Relaxed surfaces of MgCr2O4 (Fd-3m)

Miller indices refer to the conventional cell with roughly a = 8.3 Å. A slab's termination, or an adsorbate's site, needn't be the most stable one. Unless it was free, the lattice is the bulk crystal's, which may come from another functional.

A (110) slab (32 Cr, 16 Mg and 64 O atoms, net moment 8 μB), relaxed in r2SCAN+U:
112
Lattice="8.3748 0 0 0 11.782 0 0 0 26.102" pbc="T T F"
Cr 3.912 0.05 5.775
Cr 0.269 8.782 5.774
O 2.101 0.032 5.993
O 2.08 8.803 5.993
O 2.28 3.067 6.13
O 1.902 5.768 6.128
Cr 2.091 4.419 7.129
O 4.149 1.339 7.307
Cr 2.035 1.525 7.332
Cr 2.147 7.311 7.332
O 0.032 7.498 7.304
O 0.08 10.168 7.301
Cr 2.09 10.309 7.29
O 4.101 10.45 7.3
O 0.127 1.609 7.467
O 4.054 7.227 7.468
O 0.277 4.339 7.561
O 3.904 4.496 7.563
Mg 7.608 0.015 7.725
Mg 4.973 2.973 7.727
Mg 7.585 5.863 7.729
Mg 4.947 8.821 7.725
O 2.022 2.909 8.748
O 2.158 5.926 8.746
O 1.996 8.848 8.669
O 2.185 11.769 8.669
Cr 4.171 0.015 8.793
Cr 0.01 8.821 8.793
Cr 0.068 2.94 8.853
Cr 4.113 5.895 8.853
O 6.404 2.975 8.993
O 6.151 5.86 8.993
O 6.392 8.839 8.965
O 6.163 11.777 8.965
Mg 1.085 0.018 10.311
O 4.283 1.358 10.278
Cr 6.285 1.481 10.321
Cr 6.27 7.354 10.321
O 8.273 7.476 10.277
Mg 3.096 8.818 10.311
O 8.281 10.202 10.256
Cr 6.278 10.308 10.32
O 4.275 10.414 10.255
O 8.268 1.583 10.377
Mg 3.111 2.955 10.357
O 8.272 4.305 10.383
Cr 6.278 4.417 10.37
O 4.283 4.53 10.384
Mg 1.071 5.879 10.357
O 4.287 7.251 10.377
O 6.164 0 11.646
O 6.392 8.834 11.646
O 6.383 2.927 11.693
O 6.173 5.908 11.693
Cr 8.365 2.955 11.836
Cr 4.191 5.88 11.837
Cr 0.003 8.846 11.764
Cr 4.178 11.771 11.765
O 2.195 0.017 11.908
O 1.986 8.817 11.908
O 1.977 2.944 11.955
O 2.205 5.891 11.955
O 4.081 1.36 13.224
O 0.1 7.474 13.224
Mg 5.258 8.846 13.244
O 0.096 10.196 13.217
Cr 2.09 10.308 13.231
O 4.084 10.42 13.218
Mg 7.298 11.771 13.244
Cr 2.098 1.463 13.28
O 0.096 1.585 13.324
Mg 5.273 2.926 13.291
O 0.087 4.311 13.345
Cr 2.091 4.417 13.281
O 4.094 4.524 13.346
Mg 7.283 5.908 13.29
O 4.085 7.249 13.324
Cr 2.082 7.372 13.28
O 1.976 2.949 14.636
O 2.205 5.886 14.636
O 1.963 8.865 14.608
O 2.217 11.751 14.609
Cr 4.255 0.004 14.749
Cr 8.3 8.831 14.748
Cr 8.358 2.93 14.808
Cr 4.197 5.906 14.808
O 6.21 0.036 14.853
O 6.373 2.958 14.932
O 6.183 5.877 14.933
O 6.345 8.8 14.855
Mg 3.421 2.93 15.877
Mg 0.76 5.906 15.876
Mg 3.398 8.864 15.871
Mg 0.784 11.754 15.874
O 8.091 10.23 16.038
O 4.464 10.388 16.04
O 4.314 1.336 16.134
O 8.241 7.5 16.134
Cr 6.222 1.419 16.27
O 8.336 1.607 16.296
O 8.289 4.276 16.301
Cr 6.279 4.417 16.311
O 4.266 4.559 16.303
O 4.221 7.23 16.295
Cr 6.333 7.415 16.27
Cr 6.278 10.307 16.473
O 6.09 8.958 17.474
O 6.468 11.659 17.472
O 6.289 2.912 17.608
O 6.268 5.923 17.608
Cr 8.099 2.894 17.827
Cr 4.457 5.935 17.826

A (110) slab with H2O added as an adsorbate (32 Cr, 2 H, 16 Mg and 65 O atoms, net moment 8 μB), relaxed in r2SCAN+U with the first 34 atoms held:
115
Lattice="8.3748 0 0 0 11.782 0 0 0 26.102" pbc="T T F"
Cr 3.912 0.05 5.775
Cr 0.269 8.782 5.774
O 2.101 0.032 5.993
O 2.08 8.803 5.993
O 2.28 3.067 6.13
O 1.902 5.768 6.128
Cr 2.091 4.419 7.129
O 4.149 1.339 7.307
Cr 2.035 1.525 7.332
Cr 2.147 7.311 7.332
O 0.032 7.498 7.304
O 0.08 10.168 7.301
Cr 2.09 10.309 7.29
O 4.101 10.45 7.3
O 0.127 1.609 7.467
O 4.054 7.227 7.468
O 0.277 4.339 7.561
O 3.904 4.496 7.563
Mg 7.608 0.015 7.725
Mg 4.973 2.973 7.727
Mg 7.585 5.863 7.729
Mg 4.947 8.821 7.725
O 2.022 2.909 8.748
O 2.158 5.926 8.746
O 1.996 8.848 8.669
O 2.185 11.769 8.669
Cr 4.171 0.015 8.793
Cr 0.01 8.821 8.793
Cr 0.068 2.94 8.853
Cr 4.113 5.895 8.853
O 6.404 2.975 8.993
O 6.151 5.86 8.993
O 6.392 8.839 8.965
O 6.163 11.777 8.965
Mg 1.09 0.012 10.314
O 4.28 1.36 10.28
Cr 6.283 1.479 10.316
Cr 6.271 7.357 10.331
O 8.273 7.485 10.282
Mg 3.098 8.816 10.317
O 8.275 10.209 10.251
Cr 6.274 10.306 10.326
O 4.269 10.423 10.264
O 8.267 1.574 10.376
Mg 3.108 2.956 10.355
O 8.276 4.301 10.384
Cr 6.279 4.42 10.369
O 4.289 4.52 10.369
Mg 1.067 5.885 10.351
O 4.29 7.252 10.368
O 6.159 0.005 11.652
O 6.385 2.921 11.687
O 6.185 5.904 11.699
O 6.382 8.841 11.662
Cr 8.362 2.948 11.821
Cr 4.192 5.874 11.816
Cr 0.003 8.86 11.772
Cr 4.173 11.778 11.773
O 2.191 0.022 11.922
O 2.199 5.89 11.943
O 1.99 8.835 11.912
O 1.969 2.935 11.953
O 0.114 7.505 13.204
O 0.109 10.214 13.232
O 4.085 10.444 13.226
Mg 7.285 11.758 13.244
O 4.076 1.363 13.263
Cr 2.092 1.465 13.282
Mg 5.287 2.932 13.282
O 0.078 4.296 13.319
Cr 2.082 4.43 13.27
O 4.075 4.495 13.312
Mg 7.34 5.932 13.3
O 4.09 7.238 13.258
Cr 2.089 7.376 13.283
Mg 5.229 8.846 13.291
Cr 2.095 10.301 13.251
O 0.073 1.593 13.361
O 1.953 2.955 14.629
O 2.207 5.885 14.626
O 1.995 8.855 14.622
O 2.194 11.767 14.624
Cr 4.207 5.909 14.734
Cr 8.355 2.979 14.766
Cr 8.338 8.829 14.765
O 6.392 8.863 14.845
Cr 4.198 11.749 14.777
O 6.194 0.036 14.882
O 6.187 5.856 14.876
O 6.379 2.981 14.952
Mg 3.461 2.956 15.783
Mg 0.753 11.763 15.878
O 4.378 10.292 16.05
O 4.38 7.305 16.089
O 8.249 7.433 16.072
O 8.159 10.197 16.11
O 4.284 1.335 16.159
O 4.269 4.589 16.232
Mg 1.116 6.058 16.236
Cr 6.363 7.397 16.192
Mg 3.169 8.764 16.172
Cr 6.172 1.416 16.283
Cr 6.211 4.514 16.302
Cr 6.225 10.381 16.327
O 8.368 1.682 16.366
O 0.018 4.345 16.378
O 6.391 11.691 17.461
Cr 8.091 3.011 17.593
O 6.157 5.952 17.574
O 2.321 7.043 17.575
O 6.191 8.855 17.56
O 6.347 2.948 17.657
Cr 4.266 6.299 17.737
H 7.001 8.891 18.081
H 1.766 7.318 18.311

A (110) slab with H2O added as an adsorbate (32 Cr, 2 H, 16 Mg and 65 O atoms, net moment 6 μB), relaxed in r2SCAN+U with the first 34 atoms held:
115
Lattice="8.3748 0 0 0 11.782 0 0 0 26.102" pbc="T T F"
Cr 3.912 0.05 5.775
Cr 0.269 8.782 5.774
O 2.101 0.032 5.993
O 2.08 8.803 5.993
O 2.28 3.067 6.13
O 1.902 5.768 6.128
Cr 2.091 4.419 7.129
O 4.149 1.339 7.307
Cr 2.035 1.525 7.332
Cr 2.147 7.311 7.332
O 0.032 7.498 7.304
O 0.08 10.168 7.301
Cr 2.09 10.309 7.29
O 4.101 10.45 7.3
O 0.127 1.609 7.467
O 4.054 7.227 7.468
O 0.277 4.339 7.561
O 3.904 4.496 7.563
Mg 7.608 0.015 7.725
Mg 4.973 2.973 7.727
Mg 7.585 5.863 7.729
Mg 4.947 8.821 7.725
O 2.022 2.909 8.748
O 2.158 5.926 8.746
O 1.996 8.848 8.669
O 2.185 11.769 8.669
Cr 4.171 0.015 8.793
Cr 0.01 8.821 8.793
Cr 0.068 2.94 8.853
Cr 4.113 5.895 8.853
O 6.404 2.975 8.993
O 6.151 5.86 8.993
O 6.392 8.839 8.965
O 6.163 11.777 8.965
Mg 1.089 0.012 10.31
O 4.28 1.356 10.282
Cr 6.282 1.479 10.317
Cr 6.273 7.354 10.328
O 8.274 7.481 10.278
Mg 3.095 8.815 10.316
O 8.278 10.207 10.254
Cr 6.277 10.305 10.32
O 4.272 10.416 10.259
O 8.266 1.573 10.37
Mg 3.111 2.958 10.355
O 8.274 4.301 10.382
Cr 6.278 4.421 10.374
O 4.287 4.529 10.378
Mg 1.066 5.883 10.354
O 4.291 7.254 10.371
O 6.161 0 11.647
O 6.381 2.921 11.689
O 6.182 5.908 11.705
O 6.389 8.839 11.653
Cr 8.362 2.945 11.817
Cr 4.19 5.884 11.829
Cr 0.004 8.851 11.771
Cr 4.177 11.767 11.767
O 2.194 0.009 11.916
O 1.972 2.934 11.949
O 2.198 5.891 11.948
O 1.988 8.823 11.915
O 4.083 1.357 13.239
O 0.098 7.49 13.205
O 0.103 10.193 13.241
Cr 2.089 10.297 13.244
O 4.091 10.424 13.231
Mg 7.3 11.754 13.228
Cr 2.1 1.459 13.272
O 0.09 1.574 13.333
Mg 5.265 2.941 13.284
O 0.073 4.287 13.312
Cr 2.079 4.429 13.274
O 4.073 4.521 13.312
Mg 7.324 5.919 13.322
O 4.075 7.252 13.302
Cr 2.072 7.362 13.29
Mg 5.263 8.834 13.267
O 1.956 2.945 14.62
O 2.177 5.875 14.641
O 1.976 8.85 14.614
O 2.215 11.762 14.622
Cr 8.353 2.953 14.746
Cr 4.173 5.902 14.772
Cr 8.322 8.789 14.781
Cr 4.236 11.772 14.755
O 6.235 0.037 14.874
O 6.39 2.95 14.917
O 6.152 5.864 14.893
O 6.362 8.818 14.877
Mg 3.386 2.911 15.864
Mg 3.361 8.853 15.926
Mg 0.767 11.749 15.873
O 4.312 1.336 16.144
O 8.248 7.39 16.099
O 8.175 10.178 16.102
O 4.442 10.369 16.056
O 4.288 4.511 16.187
O 4.257 7.237 16.244
Cr 6.201 1.419 16.273
O 8.321 4.3 16.296
Cr 6.222 4.469 16.267
Mg 1.077 5.95 16.28
Cr 6.331 7.359 16.258
Cr 6.282 10.397 16.344
O 0.023 1.677 16.367
O 6.439 11.707 17.47
O 6.369 2.923 17.639
Cr 8.118 3.024 17.589
O 6.154 5.888 17.575
O 6.217 8.864 17.576
Cr 4.219 5.968 17.774
O 2.186 5.765 17.921
H 7.02 8.883 18.106
H 1.779 6.177 18.687

A (110) slab (32 Cr, 16 Mg and 64 O atoms, net moment 8 μB), relaxed in r2SCAN+U with the first 34 atoms held:
112
Lattice="8.3748 0 0 0 11.782 0 0 0 26.102" pbc="T T F"
Cr 3.912 0.05 5.775
Cr 0.269 8.782 5.774
O 2.101 0.032 5.993
O 2.08 8.803 5.993
O 2.28 3.067 6.13
O 1.902 5.768 6.128
Cr 2.091 4.419 7.129
O 4.149 1.339 7.307
Cr 2.035 1.525 7.332
Cr 2.147 7.311 7.332
O 0.032 7.498 7.304
O 0.08 10.168 7.301
Cr 2.09 10.309 7.29
O 4.101 10.45 7.3
O 0.127 1.609 7.467
O 4.054 7.227 7.468
O 0.277 4.339 7.561
O 3.904 4.496 7.563
Mg 7.608 0.015 7.725
Mg 4.973 2.973 7.727
Mg 7.585 5.863 7.729
Mg 4.947 8.821 7.725
O 2.022 2.909 8.748
O 2.158 5.926 8.746
O 1.996 8.848 8.669
O 2.185 11.769 8.669
Cr 4.171 0.015 8.793
Cr 0.01 8.821 8.793
Cr 0.068 2.94 8.853
Cr 4.113 5.895 8.853
O 6.404 2.975 8.993
O 6.151 5.86 8.993
O 6.392 8.839 8.965
O 6.163 11.777 8.965
Mg 1.09 0.017 10.315
O 4.279 1.353 10.282
Cr 6.281 1.481 10.324
Cr 6.273 7.354 10.323
O 8.276 7.482 10.277
Mg 3.094 8.818 10.315
O 8.28 10.207 10.254
Cr 6.277 10.308 10.32
O 4.273 10.414 10.258
O 8.265 1.576 10.375
Mg 3.113 2.956 10.356
O 8.271 4.301 10.382
Cr 6.276 4.418 10.375
O 4.285 4.529 10.376
Mg 1.066 5.88 10.352
O 4.291 7.259 10.367
O 6.392 8.839 11.648
O 6.377 2.923 11.701
O 6.179 5.911 11.698
O 6.162 11.779 11.651
Cr 8.362 2.949 11.822
Cr 4.19 5.886 11.819
Cr 0.004 8.852 11.764
Cr 4.176 11.766 11.771
O 2.191 0.012 11.924
O 2.199 5.895 11.944
O 1.987 8.834 11.916
O 1.976 2.941 11.952
O 4.084 1.353 13.219
O 0.096 7.488 13.205
Mg 5.26 8.843 13.249
O 0.094 10.191 13.239
O 4.085 10.428 13.246
Mg 7.299 11.768 13.243
Cr 2.109 1.468 13.284
O 0.1 1.58 13.328
Mg 5.25 2.936 13.312
O 0.087 4.301 13.316
Cr 2.094 4.426 13.273
O 4.082 4.532 13.303
Mg 7.305 5.918 13.312
O 4.077 7.26 13.29
Cr 2.074 7.372 13.276
Cr 2.088 10.309 13.254
O 1.986 2.96 14.633
O 2.191 5.893 14.635
O 1.962 8.845 14.622
O 2.207 11.771 14.632
Cr 8.374 2.95 14.742
Cr 4.236 0.027 14.766
Cr 4.198 5.915 14.753
Cr 8.3 8.818 14.753
O 6.229 0.059 14.879
O 6.415 2.974 14.91
O 6.15 5.889 14.902
O 6.346 8.819 14.869
Mg 3.416 8.865 15.874
Mg 0.782 11.744 15.924
O 4.326 1.409 16.115
Mg 3.267 2.936 16.069
Mg 0.984 5.943 16.131
O 8.155 7.381 16.082
O 8.164 10.178 16.078
O 4.425 10.416 16.072
O 4.297 4.529 16.219
O 4.287 7.229 16.203
Cr 6.223 1.449 16.279
O 8.319 4.322 16.255
Cr 6.27 4.467 16.254
O 0.026 1.683 16.353
Cr 6.328 7.471 16.353
Cr 6.269 10.4 16.368
O 6.132 8.779 17.449
O 6.44 11.716 17.472
O 6.439 2.955 17.61
Cr 8.231 3.052 17.609
O 6.192 5.916 17.562
Cr 4.288 5.755 17.74

A (110) slab with NH3 added as an adsorbate (32 Cr, 3 H, 16 Mg, 1 N and 64 O atoms, net moment 6 μB), relaxed in r2SCAN+U with the first 34 atoms held:
116
Lattice="8.3748 0 0 0 11.782 0 0 0 26.102" pbc="T T F"
Cr 3.912 0.05 5.775
Cr 0.269 8.782 5.774
O 2.101 0.032 5.993
O 2.08 8.803 5.993
O 2.28 3.067 6.13
O 1.902 5.768 6.128
Cr 2.091 4.419 7.129
O 4.149 1.339 7.307
Cr 2.035 1.525 7.332
Cr 2.147 7.311 7.332
O 0.032 7.498 7.304
O 0.08 10.168 7.301
Cr 2.09 10.309 7.29
O 4.101 10.45 7.3
O 0.127 1.609 7.467
O 4.054 7.227 7.468
O 0.277 4.339 7.561
O 3.904 4.496 7.563
Mg 7.608 0.015 7.725
Mg 4.973 2.973 7.727
Mg 7.585 5.863 7.729
Mg 4.947 8.821 7.725
O 2.022 2.909 8.748
O 2.158 5.926 8.746
O 1.996 8.848 8.669
O 2.185 11.769 8.669
Cr 4.171 0.015 8.793
Cr 0.01 8.821 8.793
Cr 0.068 2.94 8.853
Cr 4.113 5.895 8.853
O 6.404 2.975 8.993
O 6.151 5.86 8.993
O 6.392 8.839 8.965
O 6.163 11.777 8.965
Mg 1.088 0.014 10.32
O 4.284 1.36 10.277
Cr 6.286 1.479 10.321
Cr 6.269 7.364 10.323
O 8.272 7.484 10.291
Mg 3.095 8.824 10.317
O 8.28 10.199 10.267
Cr 6.276 10.307 10.331
O 4.273 10.42 10.261
O 8.27 1.584 10.382
Mg 3.106 2.948 10.356
O 8.272 4.307 10.385
Cr 6.277 4.414 10.361
O 4.283 4.516 10.361
Mg 1.068 5.885 10.352
O 4.285 7.255 10.358
O 6.165 0.005 11.656
O 6.383 2.927 11.689
O 6.169 5.905 11.673
O 6.386 8.837 11.669
Cr 8.361 2.958 11.837
Cr 4.186 5.874 11.794
Cr 0.004 8.853 11.788
Cr 4.172 11.78 11.772
O 2.188 0.023 11.928
O 2.202 5.9 11.945
O 1.991 8.836 11.92
O 1.969 2.943 11.954
O 4.071 1.364 13.237
Mg 7.306 5.928 13.236
O 4.116 7.244 13.232
O 0.113 10.201 13.247
O 4.089 10.451 13.223
Cr 2.089 1.473 13.294
O 0.079 1.605 13.344
Mg 5.277 2.912 13.282
O 0.09 4.33 13.349
Cr 2.089 4.421 13.264
O 4.093 4.498 13.304
Cr 2.113 7.397 13.285
O 0.132 7.482 13.256
Mg 5.24 8.87 13.302
Cr 2.105 10.308 13.265
Mg 7.303 11.768 13.257
O 1.964 2.977 14.649
O 2.248 5.897 14.614
O 2.2 11.77 14.622
Cr 4.243 5.925 14.675
O 2.022 8.863 14.652
Cr 4.21 0.001 14.769
Cr 8.337 2.959 14.821
O 6.418 8.853 14.846
Cr 8.364 8.856 14.796
O 6.196 0.057 14.875
O 6.342 3.013 14.945
O 6.228 5.892 14.882
Mg 0.745 5.906 15.783
Mg 0.778 0.006 15.906
Mg 3.434 3.014 15.866
O 4.358 7.331 16.005
O 4.408 10.332 16.032
O 4.273 1.383 16.127
O 8.16 10.229 16.11
Cr 6.377 7.445 16.197
O 8.288 7.504 16.193
Cr 6.183 1.466 16.291
O 8.306 1.643 16.31
O 8.247 4.32 16.318
Cr 6.246 4.479 16.321
O 4.224 4.7 16.32
Mg 3.174 8.865 16.279
Cr 6.241 10.44 16.333
Cr 4.229 6.269 17.506
O 6.359 11.722 17.48
O 6.243 2.976 17.612
O 6.041 6.004 17.583
O 6.174 8.884 17.559
Cr 8.056 2.923 17.833
H 6.981 8.903 18.084
N 3.111 7.864 18.21
H 2.297 7.733 18.803
H 3.749 8.444 18.756

A (110) slab with NH3 added as an adsorbate (32 Cr, 3 H, 16 Mg, 1 N and 64 O atoms, net moment 6 μB), relaxed in r2SCAN+U with the first 34 atoms held:
116
Lattice="8.3748 0 0 0 11.782 0 0 0 26.102" pbc="T T F"
Cr 3.912 0.05 5.775
Cr 0.269 8.782 5.774
O 2.101 0.032 5.993
O 2.08 8.803 5.993
O 2.28 3.067 6.13
O 1.902 5.768 6.128
Cr 2.091 4.419 7.129
O 4.149 1.339 7.307
Cr 2.035 1.525 7.332
Cr 2.147 7.311 7.332
O 0.032 7.498 7.304
O 0.08 10.168 7.301
Cr 2.09 10.309 7.29
O 4.101 10.45 7.3
O 0.127 1.609 7.467
O 4.054 7.227 7.468
O 0.277 4.339 7.561
O 3.904 4.496 7.563
Mg 7.608 0.015 7.725
Mg 4.973 2.973 7.727
Mg 7.585 5.863 7.729
Mg 4.947 8.821 7.725
O 2.022 2.909 8.748
O 2.158 5.926 8.746
O 1.996 8.848 8.669
O 2.185 11.769 8.669
Cr 4.171 0.015 8.793
Cr 0.01 8.821 8.793
Cr 0.068 2.94 8.853
Cr 4.113 5.895 8.853
O 6.404 2.975 8.993
O 6.151 5.86 8.993
O 6.392 8.839 8.965
O 6.163 11.777 8.965
Mg 1.084 0.018 10.314
O 4.284 1.357 10.278
Cr 6.286 1.48 10.324
Cr 6.271 7.355 10.319
O 8.272 7.475 10.274
Mg 3.097 8.82 10.31
O 8.281 10.202 10.255
Cr 6.279 10.31 10.323
O 4.276 10.415 10.257
O 8.269 1.586 10.378
Mg 3.11 2.951 10.357
O 8.271 4.306 10.383
Cr 6.278 4.416 10.369
O 4.283 4.528 10.383
Mg 1.069 5.88 10.356
O 4.286 7.25 10.378
O 6.391 8.834 11.645
O 6.166 0 11.654
O 6.381 2.928 11.693
O 6.173 5.907 11.689
Cr 8.362 2.957 11.838
Cr 4.194 5.876 11.829
Cr 0.003 8.845 11.766
Cr 4.177 11.771 11.77
O 2.193 0.02 11.91
O 2.212 5.886 11.946
O 1.987 8.818 11.905
O 1.973 2.943 11.952
O 4.075 1.362 13.221
O 0.107 7.466 13.217
Mg 5.266 8.854 13.246
O 0.094 10.193 13.217
Cr 2.087 10.31 13.234
O 4.084 10.424 13.225
Cr 2.094 1.463 13.284
O 0.089 1.592 13.324
Mg 5.28 2.911 13.296
Cr 2.09 4.413 13.272
Mg 7.272 5.915 13.288
O 4.095 7.246 13.326
Cr 2.083 7.371 13.269
Mg 7.295 11.768 13.267
O 0.089 4.32 13.354
O 4.1 4.514 13.351
O 1.974 2.96 14.64
O 2.223 5.88 14.622
O 1.974 8.853 14.594
O 2.204 11.756 14.606
Cr 4.235 0.011 14.764
Cr 8.354 2.926 14.811
Cr 4.208 5.9 14.778
Cr 8.31 8.835 14.763
O 6.204 0.061 14.876
O 6.367 2.979 14.94
O 6.178 5.867 14.932
O 6.345 8.788 14.852
Mg 0.749 5.875 15.814
Mg 3.413 2.975 15.888
Mg 3.391 8.87 15.867
Mg 0.792 11.733 15.908
O 4.291 1.374 16.13
O 8.28 7.479 16.132
O 8.131 10.203 16.062
O 4.411 10.399 16.062
Cr 6.2 1.424 16.302
O 8.341 1.602 16.3
O 8.275 4.271 16.312
Cr 6.292 4.42 16.31
O 4.165 7.192 16.319
Cr 6.39 7.473 16.29
O 4.243 4.618 16.382
Cr 6.255 10.387 16.445
O 6.131 8.866 17.534
O 6.372 11.722 17.53
O 6.289 2.941 17.629
O 6.228 5.914 17.626
Cr 4.449 6.032 17.717
Cr 8.097 2.838 17.832
H 5.23 8.258 18.523
N 4.588 7.554 19.118
H 3.765 8.05 19.444
H 5.127 7.303 19.94

A (110) slab with NH3 added as an adsorbate (32 Cr, 3 H, 16 Mg, 1 N and 64 O atoms, net moment 10 μB), relaxed in r2SCAN+U with the first 34 atoms held:
116
Lattice="8.3748 0 0 0 11.782 0 0 0 26.102" pbc="T T F"
Cr 3.912 0.05 5.775
Cr 0.269 8.782 5.774
O 2.101 0.032 5.993
O 2.08 8.803 5.993
O 2.28 3.067 6.13
O 1.902 5.768 6.128
Cr 2.091 4.419 7.129
O 4.149 1.339 7.307
Cr 2.035 1.525 7.332
Cr 2.147 7.311 7.332
O 0.032 7.498 7.304
O 0.08 10.168 7.301
Cr 2.09 10.309 7.29
O 4.101 10.45 7.3
O 0.127 1.609 7.467
O 4.054 7.227 7.468
O 0.277 4.339 7.561
O 3.904 4.496 7.563
Mg 7.608 0.015 7.725
Mg 4.973 2.973 7.727
Mg 7.585 5.863 7.729
Mg 4.947 8.821 7.725
O 2.022 2.909 8.748
O 2.158 5.926 8.746
O 1.996 8.848 8.669
O 2.185 11.769 8.669
Cr 4.171 0.015 8.793
Cr 0.01 8.821 8.793
Cr 0.068 2.94 8.853
Cr 4.113 5.895 8.853
O 6.404 2.975 8.993
O 6.151 5.86 8.993
O 6.392 8.839 8.965
O 6.163 11.777 8.965
Mg 1.084 0.014 10.314
O 4.285 1.365 10.269
Cr 6.287 1.484 10.318
Cr 6.265 7.36 10.324
O 8.27 7.48 10.289
Mg 3.096 8.819 10.317
O 8.279 10.195 10.27
Cr 6.274 10.302 10.326
O 4.272 10.416 10.25
O 8.27 1.585 10.385
Mg 3.107 2.956 10.355
O 8.273 4.305 10.39
Cr 6.276 4.415 10.364
O 4.283 4.524 10.375
Mg 1.072 5.882 10.358
O 4.285 7.254 10.369
O 6.161 0.003 11.636
O 6.385 2.928 11.694
O 6.167 5.906 11.676
O 6.383 8.834 11.67
Cr 8.365 2.957 11.842
Cr 4.188 5.879 11.825
Cr 0 8.843 11.785
Cr 4.175 11.777 11.755
O 2.195 0.019 11.907
O 1.982 8.817 11.909
O 1.974 2.947 11.955
O 2.204 5.893 11.955
O 4.085 1.363 13.222
O 0.107 10.2 13.242
Cr 2.11 10.3 13.236
O 4.096 10.438 13.193
Mg 7.289 11.765 13.22
Cr 2.105 1.464 13.276
O 0.096 1.576 13.338
Mg 5.273 2.928 13.287
Cr 2.102 4.421 13.28
O 4.102 4.526 13.336
Mg 7.267 5.916 13.253
O 4.105 7.237 13.294
Cr 2.109 7.383 13.29
O 0.116 7.461 13.263
Mg 5.238 8.854 13.308
O 0.09 4.33 13.364
O 1.974 2.948 14.637
O 2.226 5.889 14.631
O 2.003 8.869 14.614
O 2.232 11.752 14.598
Cr 4.262 11.771 14.739
Cr 8.352 2.934 14.815
Cr 4.212 5.922 14.795
Cr 8.337 8.84 14.771
O 6.227 0.035 14.851
O 6.366 2.959 14.934
O 6.223 5.891 14.934
O 6.4 8.809 14.865
Mg 0.655 5.89 15.705
Mg 0.71 11.78 15.741
Mg 3.428 2.926 15.87
O 4.478 10.328 15.978
O 4.307 1.318 16.131
O 8.113 10.224 16.084
O 8.274 7.515 16.202
Mg 3.205 8.907 16.178
Cr 6.212 1.425 16.267
O 8.317 1.613 16.303
O 8.274 4.275 16.307
Cr 6.264 4.423 16.316
O 4.273 4.563 16.271
O 4.243 7.27 16.252
Cr 6.335 7.437 16.278
Cr 6.255 10.311 16.461
H 0.979 8.385 17.395
O 6.087 8.958 17.481
O 6.435 11.649 17.467
O 6.27 2.911 17.61
O 6.221 5.934 17.614
Cr 8.083 2.904 17.828
Cr 4.406 6.016 17.766
N 1.789 8.912 17.777
H 1.385 9.803 18.046
H 2.081 8.473 18.644

A (110) slab with NH3 added as an adsorbate (32 Cr, 3 H, 16 Mg, 1 N and 64 O atoms, net moment 6 μB), relaxed in r2SCAN+U with the first 34 atoms held:
116
Lattice="8.3748 0 0 0 11.782 0 0 0 26.102" pbc="T T F"
Cr 3.912 0.05 5.775
Cr 0.269 8.782 5.774
O 2.101 0.032 5.993
O 2.08 8.803 5.993
O 2.28 3.067 6.13
O 1.902 5.768 6.128
Cr 2.091 4.419 7.129
O 4.149 1.339 7.307
Cr 2.035 1.525 7.332
Cr 2.147 7.311 7.332
O 0.032 7.498 7.304
O 0.08 10.168 7.301
Cr 2.09 10.309 7.29
O 4.101 10.45 7.3
O 0.127 1.609 7.467
O 4.054 7.227 7.468
O 0.277 4.339 7.561
O 3.904 4.496 7.563
Mg 7.608 0.015 7.725
Mg 4.973 2.973 7.727
Mg 7.585 5.863 7.729
Mg 4.947 8.821 7.725
O 2.022 2.909 8.748
O 2.158 5.926 8.746
O 1.996 8.848 8.669
O 2.185 11.769 8.669
Cr 4.171 0.015 8.793
Cr 0.01 8.821 8.793
Cr 0.068 2.94 8.853
Cr 4.113 5.895 8.853
O 6.404 2.975 8.993
O 6.151 5.86 8.993
O 6.392 8.839 8.965
O 6.163 11.777 8.965
Mg 1.088 0.014 10.319
O 4.284 1.36 10.278
Cr 6.286 1.479 10.321
Cr 6.269 7.363 10.323
O 8.272 7.484 10.29
Mg 3.095 8.823 10.317
O 8.28 10.199 10.267
Cr 6.276 10.307 10.331
O 4.273 10.419 10.26
O 8.27 1.584 10.381
Mg 3.106 2.948 10.355
O 8.272 4.306 10.384
Cr 6.278 4.414 10.361
O 4.283 4.516 10.36
Mg 1.068 5.885 10.351
O 4.285 7.254 10.359
O 6.165 0.004 11.655
O 6.384 2.926 11.689
O 6.169 5.904 11.673
O 6.385 8.837 11.668
Cr 8.361 2.956 11.836
Cr 4.186 5.873 11.794
Cr 0.004 8.852 11.787
Cr 4.173 11.778 11.771
O 2.188 0.02 11.927
O 2.201 5.898 11.945
O 1.991 8.834 11.92
O 1.969 2.94 11.954
O 4.071 1.361 13.238
Mg 7.306 5.925 13.239
O 4.113 7.242 13.233
O 0.113 10.199 13.248
O 4.089 10.448 13.221
Cr 2.089 1.47 13.293
O 0.079 1.601 13.34
Mg 5.276 2.911 13.279
O 0.089 4.326 13.349
Cr 2.087 4.418 13.264
O 4.09 4.495 13.302
Cr 2.11 7.394 13.285
O 0.129 7.482 13.252
Mg 5.239 8.866 13.301
Cr 2.105 10.305 13.265
Mg 7.302 11.766 13.256
O 1.962 2.972 14.648
O 2.244 5.893 14.613
O 2.201 11.767 14.622
Cr 4.239 5.92 14.676
O 2.021 8.859 14.654
Cr 8.335 2.951 14.819
O 6.417 8.85 14.845
Cr 8.363 8.85 14.793
Cr 4.212 11.779 14.769
O 6.197 0.051 14.873
O 6.341 3.01 14.942
O 6.223 5.888 14.882
Mg 0.75 5.896 15.795
Mg 0.775 -0.001 15.901
Mg 3.436 3.004 15.863
O 4.348 7.324 16.007
O 4.411 10.328 16.033
O 4.275 1.375 16.128
O 8.164 10.22 16.113
Cr 6.373 7.44 16.194
O 8.284 7.493 16.185
Cr 6.187 1.463 16.289
O 8.301 1.634 16.298
O 8.246 4.312 16.326
Cr 6.237 4.475 16.319
O 4.22 4.692 16.315
Mg 3.175 8.866 16.28
Cr 6.245 10.436 16.331
Cr 4.23 6.267 17.513
O 6.367 11.718 17.478
O 6.237 2.973 17.609
O 6.039 6 17.583
O 6.186 8.881 17.561
Cr 8.053 2.946 17.827
H 7.007 8.9 18.066
N 3.244 7.907 18.249
H 3.986 8.501 18.629
H 2.542 7.848 18.978
